Relaxed structures from a DFT study of interstitial H in amorphous In-Ga-Zn oxide (In:Ga:Zn = 3:1:2)

They can include metastable forms and reference structures, such as a clean host or a free molecule. Learned potentials proposed many of the starting structures, and made any amorphous part.

A periodic cell (Ga12HIn36O96Zn24, charge -1), relaxed in HSE06:
169
Lattice="12.8635 0 0 0 12.8635 0 0 0 12.8635" pbc="T T T"
In 9.867 7.75 -0.001
O 6.377 1.449 0.114
Ga 11.973 9.923 0.137
In 3.609 12.215 0.113
Zn 3.066 5.764 0.198
Zn 4.135 8.779 0.221
O 10.092 9.75 0.184
O 11.997 7.953 0.319
O 6.098 8.808 0.28
In 12.714 4.534 0.4
O 10.838 3.264 0.538
O 1.37 3.225 0.652
O 4.351 4.076 0.684
O 1.208 6.308 0.734
O 2.947 10.262 0.761
O 3.449 1.23 0.962
Zn 8.204 1.363 1.139
In 6.3 6.818 1.113
O 4.165 7.067 1.185
In 6.892 10.629 1.159
O 7.783 3.451 1.365
In 9.542 4.741 1.394
O 8.475 6.844 1.433
O 5.228 11.831 1.418
O 8.502 11.995 1.365
O 0.03 0.642 1.608
O 0.001 10.417 1.713
In 5.388 1.004 1.919
Zn 1.779 1.817 1.887
Zn 11.422 1.978 1.879
O 11.557 5.386 2.011
In 12.627 7.239 2.186
Ga 1.761 10.108 2.153
Ga 4.439 4.274 2.494
O 9.702 1.194 2.624
O 7.724 9.474 2.649
H 7.024 1.008 2.707
O 5.98 5.427 2.702
O 10.628 8.138 2.796
Ga 8.804 7.996 2.885
O 1.732 8.437 2.926
Ga 9.221 12.277 2.987
O 3 5.152 3.147
In 3.411 7.186 3.142
O 5.014 2.67 3.206
In 12.654 12.129 3.237
In 7.206 3.669 3.437
O 1.807 11.495 3.389
O 9.367 4.224 3.463
O 11.878 2.767 3.609
O 10.744 11.471 3.61
O 2.075 2.186 3.72
O 5.048 7.963 4.038
Zn 10.963 9.535 4.042
O 0.131 6.559 4.101
In 11.398 4.906 4.201
O 7.978 11.94 4.291
O 7.99 7.39 4.386
In 9.882 2.268 4.501
Zn 1.673 5.27 4.538
Zn 7.487 10.036 4.497
Zn 3.753 1.916 4.611
Ga 0.549 2.237 4.72
In 6.257 6.397 4.833
O 12.779 0.459 4.93
O 7.72 2.332 4.933
O 3.948 12.772 5.043
O 6.136 4.417 5.114
O 12.543 9.661 5.145
Ga 2.545 11.585 5.07
In 1.136 8.231 5.168
O 0.384 4.152 5.321
O 2.707 6.827 5.312
O 9.37 9.654 5.251
Zn 7.664 0.485 5.51
O 10.425 6.206 5.574
O 2.744 9.769 5.558
Zn 9.773 11.571 5.732
O 9.668 0.684 5.872
In 4.494 8.741 5.94
O 6.245 9.802 5.934
O 10.669 3.488 6.015
In 9.034 7.798 6.178
O 4.365 2.383 6.421
O 1.238 2.032 6.576
In 6.459 3.11 6.67
O 7.942 6.025 6.706
O 5.251 6.896 6.667
O 1.795 11.918 6.743
Zn 11.755 6.707 6.787
In 4.499 0.214 7.025
Zn 11.906 9.77 6.971
In 0.058 0.155 7.102
O 6.567 0.772 7.103
Zn 3.321 6.376 7.15
O 0.593 7.389 7.091
In 12.496 3.534 7.218
In 9.509 4.792 7.216
O 11.266 11.593 7.204
O 8.462 11.424 7.428
O 10.647 8.325 7.488
Zn 9.891 1.67 7.589
In 2.752 2.839 7.808
O 8.462 3.034 7.774
In 6.86 10.134 7.832
O 3.363 8.397 7.92
In 2.415 10.312 7.922
O 4.494 11.135 7.874
O 11.79 1.698 7.995
O 11.474 5.191 8.028
In 6.607 6.411 8.208
O 7.84 8.346 8.2
O 3.211 4.842 8.295
O 6.174 4.236 8.504
O 0.399 9.748 8.513
Ga 9.956 11.64 8.531
Ga 7.503 0.119 8.62
O 3.535 1.048 8.701
Ga 0.279 7.925 8.834
O 0.948 3.538 8.876
O 9.306 0.413 9.072
O 9.158 5.976 9.333
O 6.635 11.505 9.348
O 0.312 12.624 9.35
In 9.714 8.312 9.393
Zn 7.48 3.083 9.491
O 5.315 6.529 9.805
O 1.588 7.08 9.802
O 10.371 10.42 9.82
Ga 4.779 11.138 9.815
O 6.765 1.273 9.894
In 12.793 1.963 9.943
Zn 4.573 4.698 9.856
Zn 1.619 5.062 9.884
O 11.67 7.499 9.95
In 3.785 7.905 9.931
O 2.829 10.931 9.941
Zn 12.392 10.885 10.041
Zn 2.145 0 10.109
Zn 4.814 1.386 10.13
O 11.003 3.314 10.094
In 11.137 5.38 10.139
O 5.277 9.405 10.261
O 1.953 1.814 10.803
O 4.841 3.08 11.012
In 8.146 5.779 11.127
O 8.13 3.607 11.232
O 8.489 8.024 11.171
O 4.723 12.475 11.178
O 2.952 4.981 11.292
O 12.852 5.331 11.335
Zn 6.916 9.26 11.297
O 0.211 9.561 11.466
Zn 6.867 0.128 11.58
In 10.047 2.391 11.6
Zn 2.01 10.213 11.614
O 2.824 8.337 11.72
O 12.024 1.431 11.766
In 0.692 7.375 11.767
O 7.477 11.081 11.964
O 8.955 0.784 12.191
In 2.982 2.977 12.17
O 9.956 5.745 12.248
O 1.639 12.194 12.161
O 6.533 5.614 12.338
In 9.508 11.621 12.33
O 11.624 11.668 12.282
In 6.314 3.514 12.549
Ga 0.024 0.107 12.638

A periodic cell (Ga12In36O96Zn24), relaxed in r2SCAN:
168
Lattice="12.8635 0 0 0 12.8635 0 0 0 12.8635" pbc="T T T"
In 3.596 12.18 0.12
Zn 3.093 5.744 0.246
O 10.102 9.774 0.227
Ga 11.991 9.931 0.166
O 6.465 1.408 0.301
Zn 4.147 8.764 0.255
O 6.099 8.839 0.336
In 12.717 4.549 0.423
O 12.016 7.96 0.35
O 10.83 3.269 0.544
O 1.37 3.234 0.683
O 4.383 4.01 0.766
O 1.246 6.304 0.787
O 2.971 10.254 0.801
O 3.362 1.228 0.92
Zn 8.352 1.379 1.06
In 6.327 6.851 1.179
O 4.179 7.048 1.222
In 6.921 10.675 1.189
O 8.507 12.083 1.329
O 7.835 3.422 1.404
In 9.564 4.772 1.403
O 8.513 6.857 1.458
O 5.23 11.886 1.523
O 0.014 0.641 1.626
O 0.005 10.428 1.752
In 5.22 1.038 1.914
Zn 1.718 1.818 1.913
Zn 11.427 1.994 1.883
O 11.57 5.409 2.036
In 12.655 7.263 2.229
Ga 1.775 10.117 2.188
O 9.672 1.228 2.619
Ga 4.5 4.245 2.571
O 6.027 5.41 2.738
O 7.803 9.529 2.66
Ga 8.846 8.024 2.904
O 10.673 8.16 2.85
O 1.742 8.443 2.961
Ga 9.198 12.291 2.985
O 3.059 5.106 3.24
In 3.426 7.168 3.187
O 5.118 2.581 3.253
In 12.652 12.122 3.274
O 1.832 11.524 3.403
In 7.292 3.738 3.485
O 9.406 4.264 3.497
O 11.896 2.756 3.62
O 2.101 2.172 3.731
O 10.71 11.512 3.662
O 5.088 7.956 4.054
Zn 10.968 9.566 4.083
O 7.787 12.049 4.14
In 11.414 4.936 4.237
O 0.153 6.566 4.155
O 8.014 7.417 4.393
In 9.908 2.265 4.518
Zn 7.487 10.116 4.489
Zn 1.703 5.277 4.603
Zn 3.738 1.904 4.672
Ga 0.569 2.239 4.747
O 7.735 2.292 4.898
In 6.298 6.399 4.904
O 12.791 0.458 4.968
O 3.99 12.774 5.039
O 6.105 4.396 5.133
Ga 2.568 11.602 5.087
In 1.142 8.266 5.196
O 12.561 9.742 5.165
O 0.398 4.153 5.334
O 9.356 9.74 5.267
O 2.722 6.849 5.354
Zn 7.673 0.446 5.547
O 10.42 6.253 5.615
O 2.752 9.787 5.589
Zn 9.863 11.589 5.781
O 9.668 0.667 5.886
O 6.272 9.819 5.926
O 10.673 3.51 6.034
In 4.514 8.748 5.958
In 9.017 7.862 6.204
O 4.367 2.381 6.453
O 1.27 2.043 6.6
In 6.467 3.094 6.695
O 7.911 6.039 6.683
O 5.257 6.903 6.72
Zn 11.758 6.762 6.809
O 1.877 11.968 6.789
In 4.5 0.201 7.05
Zn 11.949 9.796 7.009
In 0.099 0.172 7.143
O 6.582 0.789 7.132
O 0.588 7.455 7.129
In 12.504 3.568 7.244
In 9.51 4.833 7.238
Zn 3.335 6.385 7.19
O 11.291 11.612 7.266
O 10.644 8.394 7.512
O 8.472 11.463 7.457
Zn 9.902 1.698 7.601
O 8.463 3.047 7.783
In 6.839 10.174 7.848
In 2.771 2.86 7.857
O 4.554 11.11 7.901
O 11.797 1.718 8.002
O 3.376 8.395 7.95
In 2.436 10.312 7.953
O 11.487 5.243 8.051
O 7.842 8.376 8.202
In 6.636 6.417 8.256
O 3.237 4.874 8.362
O 6.167 4.229 8.548
O 0.403 9.794 8.577
Ga 9.962 11.679 8.577
Ga 7.521 0.148 8.66
O 3.552 1.036 8.744
O 0.963 3.57 8.901
Ga 0.276 7.962 8.889
O 9.327 0.467 9.103
O 9.113 5.991 9.318
In 9.697 8.357 9.417
O 6.663 11.532 9.405
O 0.325 12.648 9.379
Zn 7.494 3.102 9.517
O 1.598 7.095 9.828
O 6.777 1.297 9.946
Zn 4.61 4.694 9.918
Zn 1.639 5.08 9.92
O 5.377 6.524 9.895
O 10.319 10.498 9.937
Ga 4.814 11.152 9.861
In 12.802 1.987 9.959
O 11.647 7.538 9.987
In 3.806 7.883 9.963
O 2.866 10.968 9.971
Zn 2.162 0.019 10.121
Zn 4.83 1.399 10.149
O 11.009 3.344 10.07
Zn 12.397 10.938 10.119
In 11.134 5.416 10.169
O 5.283 9.407 10.297
O 1.963 1.831 10.807
O 4.876 3.061 11.09
In 8.109 5.801 11.136
O 8.474 8.041 11.196
O 4.781 12.492 11.245
O 8.13 3.611 11.269
O 2.991 4.991 11.332
Zn 6.905 9.255 11.334
O 0.015 5.344 11.352
O 0.228 9.557 11.488
Zn 6.88 0.132 11.617
In 10.051 2.406 11.572
Zn 2.023 10.212 11.609
O 12.029 1.457 11.791
In 0.731 7.381 11.817
O 2.837 8.349 11.757
O 7.46 11.073 11.984
O 8.952 0.766 12.102
In 2.986 2.969 12.205
O 9.966 5.757 12.224
In 9.526 11.586 12.211
O 11.659 11.663 12.247
O 1.634 12.185 12.161
O 6.541 5.616 12.414
Ga 0.03 0.12 12.649
In 6.345 3.511 12.624
In 9.888 7.765 12.861

A periodic cell (Ga12HIn36O96Zn24, charge +1), relaxed in r2SCAN:
169
Lattice="12.8635 0 0 0 12.8635 0 0 0 12.8635" pbc="T T T"
Zn 3.131 5.776 0.249
O 10.115 9.791 0.23
Ga 12.008 9.945 0.175
In 3.707 12.233 0.23
O 6.47 1.415 0.282
Zn 4.151 8.781 0.311
O 6.101 8.807 0.289
In 12.769 4.594 0.417
O 12.034 7.986 0.356
O 10.905 3.324 0.493
O 1.372 3.211 0.704
O 4.379 4.102 0.757
O 1.271 6.335 0.786
O 3.012 10.303 0.871
O 3.499 1.272 1.006
Zn 8.347 1.339 1.098
In 6.946 10.62 1.108
In 6.343 6.826 1.245
O 7.923 3.431 1.288
O 4.211 7.062 1.271
O 8.499 12.052 1.318
In 9.606 4.757 1.382
O 8.544 6.803 1.471
O 0.112 0.609 1.628
O 5.343 11.891 1.635
Zn 11.611 2.027 1.718
O 12.859 10.46 1.772
Zn 1.819 1.804 1.933
O 11.56 5.471 2.018
In 5.431 1.079 2.086
In 12.683 7.305 2.234
Ga 1.765 10.165 2.215
O 9.937 1.11 2.512
Ga 4.438 4.286 2.565
O 7.772 9.428 2.599
O 6.071 5.317 2.841
Ga 8.885 7.973 2.896
O 10.697 8.173 2.878
Ga 9.273 12.25 2.912
O 1.746 8.481 2.984
In 3.426 7.204 3.217
O 4.905 2.692 3.319
In 7.362 3.508 3.35
O 3.015 5.16 3.265
In 12.622 12.176 3.311
O 7.205 1.388 3.381
O 12.089 2.908 3.447
O 9.471 4.024 3.483
O 1.778 11.555 3.464
H 6.977 12.002 3.517
O 2.072 2.057 3.781
O 10.689 11.5 3.753
O 5.164 7.809 4.09
Zn 10.951 9.555 4.144
O 7.736 11.809 4.091
In 11.436 4.954 4.174
O 0.156 6.588 4.162
In 10.346 2.075 4.378
O 7.993 7.457 4.406
Zn 7.396 9.717 4.481
Zn 1.684 5.317 4.644
Zn 3.72 1.925 4.702
Ga 0.584 2.313 4.768
In 6.397 6.188 4.928
O 12.431 0.677 4.95
Ga 2.624 11.572 5.092
O 4.023 12.779 5.053
Zn 7.457 0.678 5.198
O 6.741 4.11 5.226
In 1.131 8.287 5.232
O 12.55 9.756 5.198
O 9.303 9.737 5.272
O 0.382 4.181 5.392
O 2.722 6.884 5.402
O 10.401 6.196 5.575
O 2.799 9.767 5.592
O 9.358 0.749 5.677
Zn 9.709 11.612 5.813
O 10.66 3.365 6.008
In 4.502 8.575 5.969
O 6.216 9.725 5.961
In 9.014 7.878 6.237
O 4.282 2.457 6.509
O 1.24 2.014 6.619
O 7.905 6.107 6.705
O 5.247 6.675 6.7
O 1.795 11.946 6.726
Zn 11.72 6.734 6.813
O 6.568 0.872 6.946
In 6.269 3.135 6.957
Zn 11.914 9.842 7.027
In 0.061 0.188 7.149
In 4.482 0.218 7.057
In 9.448 4.781 7.079
O 0.554 7.422 7.14
Zn 3.296 6.328 7.243
O 11.208 11.664 7.215
In 12.445 3.559 7.272
O 8.424 11.473 7.443
Zn 9.858 1.724 7.469
O 10.639 8.397 7.51
O 8.392 3.052 7.725
O 3.401 8.369 7.934
In 6.767 10.183 7.871
In 2.44 10.314 7.926
O 4.513 11.137 7.878
O 11.734 1.703 8.006
In 2.688 2.832 7.959
O 11.356 5.21 8.02
O 7.826 8.416 8.223
In 6.655 6.47 8.314
O 3.214 4.84 8.426
Ga 7.495 0.205 8.528
O 0.39 9.811 8.558
Ga 9.919 11.712 8.577
O 6.18 4.302 8.688
O 3.563 1.023 8.761
O 0.891 3.599 8.918
Ga 0.266 7.977 8.887
O 9.29 0.528 8.995
O 9.043 6.033 9.337
O 6.607 11.646 9.332
In 9.677 8.341 9.424
O 0.326 12.667 9.382
Zn 7.588 3.126 9.54
O 6.761 1.351 9.838
O 1.61 7.141 9.833
Zn 1.614 5.102 9.949
O 5.365 6.576 9.932
O 10.298 10.552 9.946
Ga 4.793 11.202 9.851
In 12.773 1.986 9.981
Zn 4.585 4.747 9.998
O 11.633 7.544 9.97
In 3.808 7.941 9.972
O 2.861 10.967 9.955
O 11.011 3.34 10.097
Zn 12.411 10.955 10.135
Zn 2.164 0.031 10.159
Zn 4.83 1.408 10.184
In 11.096 5.417 10.162
O 5.341 9.447 10.162
O 1.979 1.884 10.764
O 4.862 3.068 11.113
In 8.097 5.825 11.174
O 8.482 8.07 11.218
O 8.16 3.625 11.283
O 2.973 5.006 11.35
O 0.008 5.388 11.338
Zn 6.892 9.244 11.292
O 4.794 12.498 11.269
O 0.266 9.578 11.498
Zn 6.911 0.172 11.572
In 10.05 2.406 11.6
Zn 2.059 10.265 11.647
O 12.051 1.443 11.835
In 0.751 7.415 11.816
O 2.872 8.402 11.78
O 7.473 11.075 11.922
O 8.957 0.741 12.078
In 9.549 11.565 12.125
In 2.997 2.971 12.236
O 9.982 5.783 12.203
O 11.699 11.66 12.222
O 1.73 12.23 12.184
O 6.537 5.617 12.454
In 6.349 3.501 12.613
Ga 0.087 0.097 12.655
In 9.909 7.776 12.858

A periodic cell (Ga12HIn36O96Zn24, charge +1), relaxed in HSE06:
169
Lattice="12.8635 0 0 0 12.8635 0 0 0 12.8635" pbc="T T T"
In 9.901 7.784 0.012
O 10.119 9.789 0.239
Ga 12.008 9.945 0.181
In 3.704 12.238 0.225
O 6.48 1.442 0.284
Zn 3.118 5.773 0.256
Zn 4.146 8.781 0.319
O 6.104 8.812 0.305
In 12.769 4.598 0.401
O 12.027 7.987 0.358
O 10.911 3.327 0.497
O 1.378 3.234 0.695
O 4.388 4.103 0.753
O 1.253 6.343 0.767
O 3.025 10.316 0.885
O 3.5 1.269 0.998
Zn 8.346 1.363 1.117
In 6.936 10.624 1.122
In 6.336 6.816 1.224
O 7.921 3.466 1.29
O 4.214 7.061 1.278
O 8.5 12.045 1.339
In 9.615 4.761 1.383
O 8.525 6.816 1.477
O 0.112 0.612 1.625
O 5.353 11.918 1.618
Zn 11.611 2.028 1.727
O 0.01 10.46 1.767
Zn 1.824 1.824 1.927
O 11.567 5.457 2.015
In 5.431 1.1 2.065
In 12.675 7.293 2.222
Ga 1.771 10.158 2.222
O 9.931 1.114 2.517
Ga 4.442 4.29 2.559
O 7.753 9.438 2.614
O 6.067 5.326 2.839
Ga 8.863 7.982 2.902
O 10.675 8.162 2.869
Ga 9.286 12.257 2.923
O 1.758 8.472 2.982
In 3.429 7.203 3.223
O 4.888 2.688 3.303
In 7.36 3.531 3.345
O 3.024 5.169 3.255
In 12.635 12.185 3.302
O 7.194 1.42 3.376
O 12.072 2.903 3.462
O 9.468 4.025 3.484
O 1.769 11.535 3.481
H 6.999 12.024 3.497
O 10.71 11.498 3.734
O 2.061 2.086 3.778
O 0.158 6.579 4.135
O 5.144 7.804 4.113
Zn 10.955 9.549 4.13
O 7.742 11.83 4.084
In 11.451 4.954 4.163
In 10.322 2.097 4.367
O 7.986 7.456 4.419
Zn 7.398 9.735 4.5
Zn 1.679 5.306 4.628
Zn 3.711 1.917 4.697
Ga 0.575 2.304 4.771
O 12.46 0.659 4.946
In 6.389 6.201 4.928
Ga 2.607 11.557 5.112
O 3.989 12.78 5.086
Zn 7.462 0.686 5.192
O 6.734 4.129 5.219
In 1.133 8.262 5.235
O 12.542 9.698 5.203
O 9.304 9.726 5.267
O 0.367 4.175 5.394
O 2.712 6.866 5.405
O 9.365 0.746 5.648
O 10.408 6.166 5.562
O 2.797 9.753 5.599
Zn 9.725 11.607 5.81
O 10.652 3.326 6.024
In 4.5 8.585 5.979
O 6.205 9.732 5.978
In 9.022 7.865 6.231
O 4.29 2.466 6.502
O 1.236 2.014 6.619
O 7.923 6.109 6.726
O 5.259 6.691 6.698
O 1.755 11.913 6.73
Zn 11.701 6.716 6.836
O 6.565 0.882 6.944
In 6.265 3.152 6.947
In 9.447 4.76 7.041
Zn 11.916 9.827 7.029
In 4.491 0.231 7.065
O 0.544 7.4 7.134
In 0.057 0.187 7.152
Zn 3.312 6.332 7.246
O 11.213 11.656 7.21
In 12.445 3.544 7.274
O 8.428 11.469 7.43
Zn 9.862 1.723 7.454
O 10.626 8.377 7.502
O 8.384 3.055 7.71
In 2.687 2.834 7.938
O 3.404 8.382 7.945
In 6.797 10.18 7.867
In 2.442 10.319 7.936
O 4.494 11.163 7.886
O 11.745 1.697 8.014
O 11.334 5.174 8.011
O 7.828 8.411 8.23
In 6.653 6.474 8.31
O 3.211 4.825 8.412
Ga 7.491 0.206 8.521
O 0.404 9.79 8.55
Ga 9.917 11.702 8.566
O 6.187 4.309 8.673
O 3.568 1.05 8.75
O 0.894 3.585 8.913
Ga 0.283 7.961 8.877
O 9.284 0.517 8.968
O 6.607 11.637 9.309
O 9.069 6.045 9.377
In 9.685 8.328 9.424
O 0.323 12.662 9.384
Zn 7.582 3.125 9.534
O 6.766 1.341 9.841
O 1.613 7.138 9.842
Ga 4.795 11.201 9.846
Zn 1.615 5.096 9.95
O 5.341 6.583 9.896
O 11.642 7.527 9.94
O 10.321 10.523 9.9
In 12.782 1.979 9.983
Zn 4.577 4.751 9.987
In 3.816 7.963 9.976
O 2.862 10.964 9.956
O 11.03 3.342 10.123
In 11.097 5.412 10.146
Zn 12.398 10.932 10.113
Zn 2.157 0.025 10.165
Zn 4.831 1.411 10.187
O 5.342 9.457 10.186
O 1.978 1.873 10.784
O 4.867 3.075 11.115
In 8.129 5.822 11.195
O 8.5 8.076 11.226
O 8.167 3.628 11.277
O 12.855 5.398 11.336
Zn 6.905 9.255 11.31
O 4.788 12.497 11.266
O 2.966 4.992 11.355
O 0.258 9.576 11.505
Zn 6.918 0.183 11.58
In 10.066 2.411 11.611
Zn 2.053 10.261 11.646
O 12.055 1.433 11.827
In 0.736 7.418 11.807
O 2.874 8.405 11.775
O 7.486 11.09 11.946
O 8.976 0.758 12.107
In 2.999 2.977 12.228
O 9.984 5.792 12.24
In 9.545 11.587 12.209
O 11.682 11.662 12.248
O 1.727 12.22 12.195
O 6.548 5.623 12.435
In 6.355 3.515 12.602
Ga 0.084 0.09 12.653

A periodic cell (Ga12HIn36O96Zn24, charge +1), relaxed in r2SCAN:
169
Lattice="12.8635 0 0 0 12.8635 0 0 0 12.8635" pbc="T T T"
In 9.905 7.772 0.05
Zn 3.119 5.789 0.235
Ga 12.019 9.937 0.17
In 3.65 12.237 0.22
O 12.04 7.98 0.341
Zn 4.148 8.787 0.298
O 6.095 8.839 0.302
O 10.131 9.783 0.282
O 6.288 1.506 0.445
In 12.748 4.591 0.415
O 10.88 3.307 0.502
O 1.356 3.209 0.684
O 4.347 4.109 0.75
O 1.263 6.338 0.759
O 2.993 10.298 0.838
O 3.482 1.247 1.065
Zn 8.286 1.311 1.176
In 6.922 10.641 1.17
O 7.895 3.388 1.258
In 6.344 6.876 1.296
O 4.207 7.072 1.258
In 9.586 4.752 1.389
O 8.479 12.072 1.351
O 8.531 6.812 1.499
O 0.105 0.624 1.611
O 5.288 11.888 1.583
Zn 11.572 2.014 1.742
O 0.026 10.451 1.744
Zn 1.792 1.816 1.929
O 11.557 5.457 2.022
In 12.679 7.298 2.228
Ga 1.775 10.151 2.207
In 5.304 0.956 2.343
O 9.92 1.102 2.533
Ga 4.415 4.275 2.56
O 7.736 9.424 2.641
O 6.051 5.294 2.824
O 10.693 8.164 2.849
Ga 8.875 7.987 2.943
O 1.753 8.476 2.984
Ga 9.252 12.233 2.977
O 2.991 5.16 3.238
In 3.423 7.197 3.203
O 7.182 1.386 3.3
In 7.327 3.506 3.334
In 12.645 12.179 3.289
O 4.867 2.71 3.382
O 1.806 11.558 3.438
O 12.058 2.9 3.459
O 9.43 4.027 3.465
O 10.761 11.46 3.649
O 2.047 2.086 3.774
O 5.172 7.783 4.059
Zn 10.991 9.555 4.115
In 11.428 4.955 4.187
O 0.157 6.589 4.155
O 8.018 11.821 4.292
In 10.292 2.105 4.387
O 8.022 7.352 4.405
Zn 7.45 9.934 4.508
Zn 1.683 5.321 4.634
Zn 3.642 2.013 4.768
Ga 0.558 2.313 4.767
In 6.397 6.174 4.927
O 12.47 0.655 4.952
O 4.031 12.823 4.997
Zn 7.436 0.607 5.101
Ga 2.645 11.586 5.066
O 6.736 4.1 5.222
In 1.144 8.281 5.236
O 12.584 9.752 5.195
O 9.371 9.659 5.268
O 0.399 4.181 5.384
O 2.738 6.888 5.388
O 10.408 6.205 5.58
O 2.834 9.786 5.587
O 9.333 0.861 5.742
Zn 9.569 11.628 5.741
In 4.533 8.573 5.934
O 10.692 3.433 5.973
O 6.272 9.678 5.991
In 9.001 7.861 6.234
O 4.265 2.475 6.548
O 1.245 2.018 6.624
O 7.903 6.094 6.731
O 5.244 6.671 6.696
O 1.866 11.994 6.725
Zn 11.731 6.737 6.812
O 6.54 0.88 6.857
In 4.451 0.236 7.028
In 6.282 3.13 6.954
Zn 11.861 9.848 6.99
In 0.05 0.176 7.118
In 9.466 4.791 7.085
O 0.591 7.371 7.132
O 11.168 11.674 7.144
Zn 3.291 6.335 7.233
In 12.457 3.572 7.258
O 8.375 11.46 7.439
Zn 9.861 1.735 7.489
O 10.655 8.368 7.516
O 8.402 3.072 7.735
O 3.426 8.391 7.923
In 6.733 10.147 7.936
In 2.464 10.325 7.904
O 4.57 11.169 7.891
O 11.736 1.714 7.99
In 2.667 2.832 7.992
O 11.37 5.211 8.029
In 6.649 6.472 8.318
O 7.834 8.405 8.264
Ga 7.512 0.212 8.363
O 3.197 4.849 8.427
O 0.413 9.805 8.503
Ga 9.917 11.687 8.535
O 6.161 4.302 8.687
O 3.564 1.014 8.773
O 0.869 3.602 8.929
Ga 0.281 7.974 8.857
O 9.275 0.494 8.986
O 9.068 6.025 9.361
In 9.709 8.344 9.435
O 6.646 11.708 9.371
O 0.309 12.653 9.351
Zn 7.6 3.163 9.537
O 6.778 1.373 9.711
O 1.622 7.147 9.825
Zn 1.611 5.113 9.939
O 5.366 6.582 9.939
O 10.352 10.502 9.859
Ga 4.796 11.236 9.864
In 12.723 1.986 9.967
Zn 4.577 4.749 9.983
O 11.673 7.535 9.976
In 3.824 7.959 9.955
O 2.887 10.992 9.952
Zn 2.137 0.046 10.128
Zn 4.872 1.424 10.146
O 10.95 3.327 10.104
O 5.397 9.476 10.111
Zn 12.395 10.925 10.076
In 11.094 5.407 10.16
O 1.946 1.89 10.755
O 4.87 3.048 11.134
Zn 7.154 12.772 11.101
In 8.108 5.849 11.194
O 8.512 8.063 11.241
O 8.109 3.641 11.301
O 2.982 5 11.334
O 0.004 5.364 11.329
Zn 6.91 9.211 11.316
O 4.868 12.542 11.308
O 0.255 9.592 11.472
In 9.996 2.404 11.625
Zn 2.047 10.265 11.629
O 11.991 1.419 11.809
In 0.721 7.412 11.784
O 2.887 8.421 11.75
O 7.535 11.01 11.948
O 8.833 0.748 12.077
O 1.706 12.241 12.15
In 2.974 2.979 12.219
O 9.981 5.775 12.239
In 9.56 11.6 12.31
O 11.676 11.663 12.253
O 6.539 5.69 12.477
Ga 0.066 0.107 12.644
In 6.308 3.603 12.635
H 5.808 0.931 12.692
